Relaxed structures from a DFT study of these cases:
- HfCl4 adsorbed on a full inhibitor layer of butanethiol (bound by BuSH → C4H9S* + ½ H2; 5.7 per nm²) on bare Ru(0001)
- the reaction HfCl4 → HfCl3* + Cl* at a full inhibitor layer of butanethiol (bound by BuSH → C4H9S* + ½ H2; 5.7 per nm²) on bare Ru(0001)
- the reaction [C4H9S]* + HfCl4 → Cl* + [C4H9S]HfCl3 at a full inhibitor layer of butanethiol (bound by BuSH → C4H9S* + ½ H2; 5.7 per nm²) on bare Ru(0001)
- HfCl4 adsorbed on a full inhibitor layer of butanethiol (bound by BuSH → C4H9S* + ½ H2; 5.7 per nm²), less one molecule per cell, on bare Ru(0001)
- the reaction HfCl4 → HfCl3* + Cl* at a full inhibitor layer of butanethiol (bound by BuSH → C4H9S* + ½ H2; 5.7 per nm²), less one molecule per cell, on bare Ru(0001)
- the reaction [C4H9S]* + HfCl4 → Cl* + [C4H9S]HfCl3 at a full inhibitor layer of butanethiol (bound by BuSH → C4H9S* + ½ H2; 5.7 per nm²), less one molecule per cell, on bare Ru(0001)

They can include metastable forms and reference structures, such as a clean host or a free molecule. Learned potentials proposed many of the starting structures, and made any amorphous part.

A slab (C32H72Ru100S8), relaxed in r2SCAN+rVV10 with the first 50 atoms held:
212
Lattice="13.485 0 0 -6.7425 11.6784 0 0 0 27.5" pbc="T T F"
Ru 0 1.557 6
Ru 2.697 1.557 6
Ru 5.394 1.557 6
Ru 8.091 1.557 6
Ru 10.788 1.557 6
Ru -1.349 3.893 6
Ru 1.348 3.893 6
Ru 4.045 3.893 6
Ru 6.742 3.893 6
Ru 9.439 3.893 6
Ru -2.697 6.229 6
Ru 0 6.229 6
Ru 2.697 6.229 6
Ru 5.394 6.229 6
Ru 8.091 6.229 6
Ru -4.046 8.564 6
Ru -1.349 8.564 6
Ru 1.348 8.564 6
Ru 4.045 8.564 6
Ru 6.742 8.564 6
Ru -5.394 10.9 6
Ru -2.697 10.9 6
Ru 0 10.9 6
Ru 2.697 10.9 6
Ru 5.394 10.9 6
Ru 1.348 0.779 8.126
Ru 4.045 0.779 8.126
Ru 6.742 0.779 8.126
Ru 9.439 0.779 8.126
Ru 12.136 0.779 8.126
Ru 0 3.114 8.126
Ru 2.697 3.114 8.126
Ru 5.394 3.114 8.126
Ru 8.091 3.114 8.126
Ru 10.788 3.114 8.126
Ru -1.349 5.45 8.126
Ru 1.348 5.45 8.126
Ru 4.045 5.45 8.126
Ru 6.742 5.45 8.126
Ru 9.439 5.45 8.126
Ru -2.697 7.786 8.126
Ru 0 7.786 8.126
Ru 2.697 7.786 8.126
Ru 5.394 7.786 8.126
Ru 8.091 7.786 8.126
Ru -4.046 10.121 8.126
Ru -1.349 10.121 8.126
Ru 1.348 10.121 8.126
Ru 4.045 10.121 8.126
Ru 6.742 10.121 8.126
Ru 5.392 1.556 10.24
Ru 8.108 1.55 10.228
Ru 10.803 1.563 10.245
Ru -1.357 3.888 10.244
Ru 9.45 3.893 10.24
Ru -2.702 6.234 10.238
Ru -0.002 6.223 10.233
Ru 5.395 6.236 10.231
Ru 8.085 6.232 10.245
Ru -4.046 8.571 10.233
Ru 4.05 8.571 10.235
Ru 0.009 10.903 10.239
Ru 2.709 10.91 10.24
Ru 5.399 10.894 10.246
Ru 0.01 1.548 10.256
Ru 2.68 1.562 10.264
Ru 1.358 3.888 10.26
Ru 4.043 3.89 10.262
Ru 6.731 3.892 10.252
Ru 2.698 6.231 10.268
Ru -1.35 8.554 10.25
Ru 1.357 8.558 10.256
Ru 6.743 8.563 10.25
Ru -5.392 10.913 10.256
Ru -2.701 10.904 10.264
Ru 1.35 0.772 12.31
Ru 4.008 0.758 12.331
Ru 6.787 0.775 12.29
Ru 9.445 0.772 12.282
Ru -0.005 3.123 12.325
Ru 5.403 3.091 12.327
Ru 8.103 3.132 12.301
Ru 10.782 3.054 12.344
Ru -1.333 5.448 12.293
Ru 4.055 5.421 12.31
Ru 6.768 5.449 12.318
Ru 9.467 5.426 12.305
Ru 1.328 5.485 12.311
Ru -2.681 7.762 12.314
Ru 0.006 7.814 12.321
Ru 2.703 7.771 12.332
Ru 5.426 7.775 12.327
Ru 8.07 7.789 12.311
Ru -1.343 10.115 12.302
Ru 1.343 10.123 12.321
Ru 4.048 10.135 12.318
Ru -4.061 10.158 12.344
Ru 6.747 10.167 12.284
Ru 12.141 0.757 12.363
Ru 2.692 3.144 12.369
S 5.447 1.406 14.012
S -4.057 8.55 13.985
S 4.129 8.608 14.036
S 8.036 4.623 14.09
S -0.133 4.666 14.111
S 0.106 9.294 14.124
S 11.326 1.814 14.288
S 3.655 4.286 14.3
H 9.007 1.185 14.873
C 9.994 1.032 15.328
H -2.158 4.439 15.365
H 1.82 5.44 15.408
H 3.329 6.353 15.435
H 3.448 11.636 15.353
H 1.605 8.086 15.534
H 6.245 4.422 15.643
C -1.191 4.877 15.626
C 2.892 5.364 15.591
H 6.438 7.998 15.562
C 5.848 0.919 15.735
H -1.323 5.958 15.732
C 0.622 8.519 15.733
H 4.976 10.057 15.72
H -0.926 11.506 15.722
C 7.325 4.294 15.769
C -4.115 8.612 15.812
C 4.599 9.033 15.785
H 6.888 1.224 15.871
H -0.085 7.702 15.903
H -3.436 10.629 15.909
H 7.531 3.243 15.986
H -2.157 9.435 16.029
H -3.867 7.601 16.143
H 8.334 8.833 16.068
C 5.665 8.104 16.333
H 3.673 9.028 16.367
C -3.176 9.665 16.359
H 7.801 6.242 16.532
H 5.256 7.099 16.491
H 4.819 2.594 16.59
H 9.755 2.712 16.64
H 1.275 10.352 16.635
H 3.936 1.087 16.695
C 10.095 1.671 16.705
H -0.501 3.159 16.696
C 4.937 1.524 16.781
C 7.906 5.197 16.838
C -0.583 4.239 16.857
H 8.982 5.005 16.931
C 0.626 9.506 16.883
H 11.152 1.718 16.993
H 0.436 4.609 17.006
C 3.197 4.841 16.983
H -0.379 9.918 17.012
H 2.701 3.875 17.14
H 4.273 4.654 17.081
H 8.276 0.816 17.489
H 6.618 9.667 17.46
C 6.274 8.64 17.632
C 9.32 0.94 17.792
H 3.26 6.796 17.839
H 1.695 6.035 17.947
H 7.169 8.056 17.867
C -3.233 9.746 17.883
H 2.985 11.605 17.895
H 11.054 4.157 17.957
C 2.767 5.842 18.047
C -1.412 4.53 18.105
H 6.197 5.366 18.137
C 5.496 1.31 18.186
C 7.219 4.973 18.186
H -1.5 5.615 18.234
H -1.771 8.185 18.225
H 2.127 8.619 18.15
C 1.064 8.871 18.2
H -4.257 9.986 18.194
H -2.611 10.584 18.212
H 5.778 0.26 18.318
H 6.429 1.877 18.285
H 0.538 7.918 18.332
H 7.115 3.895 18.357
H -3.436 7.629 18.363
C -2.769 8.467 18.572
H 4.43 9.193 18.654
C 5.336 8.608 18.831
H 8.964 2.674 19.04
C 9.384 1.668 19.128
H 5.031 7.584 19.061
H 3.607 1.134 19.231
H 4.24 2.778 19.159
C 4.523 1.73 19.276
H -0.715 2.827 19.252
H 8.034 6.682 19.255
H 1.273 10.734 19.293
C -0.816 3.91 19.361
H 8.983 5.208 19.427
C 7.963 5.597 19.358
C 0.796 9.76 19.406
H 10.417 1.775 19.467
C 3.079 5.406 19.471
H -0.276 9.933 19.532
H 0.177 4.318 19.564
H 4.151 5.242 19.608
H 2.57 4.471 19.717
H -2.724 8.587 19.656
H 5.819 9.016 19.721
H 8.827 1.144 19.907
H -1.438 4.101 20.238
H 2.763 6.16 20.196
H 4.953 1.606 20.272
H 7.46 5.389 20.305
H 1.168 9.307 20.327

A slab (C28ClH63Ru100S7), relaxed in r2SCAN+rVV10 with the first 50 atoms held:
199
Lattice="13.485 0 0 -6.7425 11.6784 0 0 0 30" pbc="T T F"
Ru 0 1.557 6
Ru 2.697 1.557 6
Ru 5.394 1.557 6
Ru 8.091 1.557 6
Ru 10.788 1.557 6
Ru -1.349 3.893 6
Ru 1.348 3.893 6
Ru 4.045 3.893 6
Ru 6.742 3.893 6
Ru 9.439 3.893 6
Ru -2.697 6.229 6
Ru 0 6.229 6
Ru 2.697 6.229 6
Ru 5.394 6.229 6
Ru 8.091 6.229 6
Ru -4.046 8.564 6
Ru -1.349 8.564 6
Ru 1.348 8.564 6
Ru 4.045 8.564 6
Ru 6.742 8.564 6
Ru -5.394 10.9 6
Ru -2.697 10.9 6
Ru 0 10.9 6
Ru 2.697 10.9 6
Ru 5.394 10.9 6
Ru 1.348 0.779 8.126
Ru 4.045 0.779 8.126
Ru 6.742 0.779 8.126
Ru 9.439 0.779 8.126
Ru 12.136 0.779 8.126
Ru 0 3.114 8.126
Ru 2.697 3.114 8.126
Ru 5.394 3.114 8.126
Ru 8.091 3.114 8.126
Ru 10.788 3.114 8.126
Ru -1.349 5.45 8.126
Ru 1.348 5.45 8.126
Ru 4.045 5.45 8.126
Ru 6.742 5.45 8.126
Ru 9.439 5.45 8.126
Ru -2.697 7.786 8.126
Ru 0 7.786 8.126
Ru 2.697 7.786 8.126
Ru 5.394 7.786 8.126
Ru 8.091 7.786 8.126
Ru -4.046 10.121 8.126
Ru -1.349 10.121 8.126
Ru 1.348 10.121 8.126
Ru 4.045 10.121 8.126
Ru 6.742 10.121 8.126
Ru 8.107 1.546 10.234
Ru 5.393 1.555 10.24
Ru -1.349 3.893 10.236
Ru 9.442 3.883 10.244
Ru 0.001 6.222 10.246
Ru 5.394 6.235 10.229
Ru 8.079 6.237 10.248
Ru -4.046 8.565 10.237
Ru -1.342 8.553 10.247
Ru 4.047 8.57 10.232
Ru 2.701 10.912 10.244
Ru 5.387 10.899 10.249
Ru 0.003 1.567 10.259
Ru 2.689 1.56 10.254
Ru 10.78 1.553 10.252
Ru 1.351 3.887 10.26
Ru 4.041 3.891 10.264
Ru 6.735 3.895 10.256
Ru -2.685 6.225 10.264
Ru 2.7 6.233 10.257
Ru 1.352 8.561 10.259
Ru 6.74 8.563 10.259
Ru -5.387 10.905 10.254
Ru -2.701 10.905 10.257
Ru 0.006 10.91 10.251
Ru 1.348 0.779 12.308
Ru 4.024 0.768 12.32
Ru 6.784 0.786 12.319
Ru 9.434 0.788 12.299
Ru 12.134 0.753 12.299
Ru 0.011 3.112 12.327
Ru 5.398 3.105 12.319
Ru 8.12 3.134 12.32
Ru 10.793 3.092 12.308
Ru 2.676 3.152 12.344
Ru 4.033 5.422 12.324
Ru 6.748 5.449 12.325
Ru 9.44 5.442 12.293
Ru -1.347 5.478 12.336
Ru 1.359 5.477 12.281
Ru -2.687 7.771 12.313
Ru 0.003 7.802 12.331
Ru 2.698 7.77 12.329
Ru 5.416 7.769 12.317
Ru 8.075 7.79 12.32
Ru -4.035 10.135 12.324
Ru -1.35 10.12 12.299
Ru 1.334 10.133 12.331
Ru 4.026 10.155 12.322
Ru 6.74 10.155 12.286
S 5.398 1.453 14.022
S -1.404 3.886 14.048
S -4.032 8.539 14.008
S 4.102 8.592 14.008
S 7.96 4.62 14.132
S 0.061 9.311 14.115
S 3.309 4.357 14.289
Cl 6.731 11.66 14.291
H 1.145 5.568 14.589
H 10.908 1.546 15.124
C 1.996 5.261 15.222
H 1.614 8.144 15.432
H 10.255 3.985 15.523
H 6.103 4.148 15.559
H 2.479 6.179 15.569
H 7.37 2.91 15.691
C 11.257 3.579 15.68
C 7.176 3.984 15.691
C 0.635 8.541 15.702
H -1.707 11.492 15.666
C 5.273 0.874 15.769
C -4.015 8.443 15.845
C 4.481 8.662 15.81
H 4.791 6.527 15.859
H 6.255 7.479 15.872
H -0.036 7.699 15.879
H 5.063 9.579 15.943
H 3.261 1.561 16.048
C 11.23 2.104 16.013
H 0.991 3.531 15.999
H 7.585 9.44 16.011
H 9.128 7.432 16.086
H -2.967 8.543 16.14
H -4.521 10.504 16.128
H 6.272 0.97 16.205
H 12.242 1.753 16.243
C 5.24 7.434 16.282
H 3.522 8.786 16.319
H -1.711 4.173 16.435
C 1.506 4.42 16.386
C -4.895 9.521 16.439
H 1.007 10.494 16.493
C 4.228 1.632 16.56
H 4.485 2.697 16.576
H 3.286 11.396 16.56
H -0.272 5.571 16.72
H 9.272 2.092 16.897
C 7.714 4.647 16.941
H 7.554 5.729 16.887
C 0.69 9.515 16.867
H 2.369 4.057 16.955
H 8.796 4.496 17.01
H -1.428 9.882 16.955
C 10.286 1.774 17.166
C 0.583 5.212 17.304
C 10.291 0.279 17.461
H 1.479 9.187 17.558
C -0.616 9.637 17.647
H 1.104 6.112 17.651
C 5.253 7.343 17.81
H -1.156 7.528 17.778
H 4.542 11.628 17.776
H 3.777 0.067 17.97
C 4.111 1.11 17.99
H 3.695 5.85 17.995
C -4.977 9.45 17.96
H 10.564 2.341 18.063
H 6.052 6.666 18.123
H 3.101 7.505 18.118
H 6.581 10.423 18.12
H 9.582 0.014 18.248
H 7.138 2.985 18.179
H -0.385 3.481 18.189
C 7.05 4.079 18.194
H 5.975 4.296 18.165
H 5.5 8.322 18.235
H -5.537 11.525 18.228
H 8.144 8.46 18.261
H -0.541 10.486 18.333
H 2.167 1.99 18.379
C 3.931 6.845 18.383
C -0.975 8.382 18.434
H -3.973 9.552 18.387
H 5.104 1.104 18.456
C 0.104 4.407 18.504
C -5.891 10.533 18.517
C 3.159 1.946 18.834
H 3.522 2.973 18.927
H -1.878 8.532 19.028
H 0.944 4.13 19.145
H -0.608 4.973 19.11
H -0.167 8.105 19.117
H 8.724 4.361 19.536
C 7.665 4.622 19.476
H 7.593 5.712 19.518
H 3.963 6.782 19.473
H -5.95 10.499 19.607
H 3.048 1.537 19.841
H 7.17 4.221 20.362
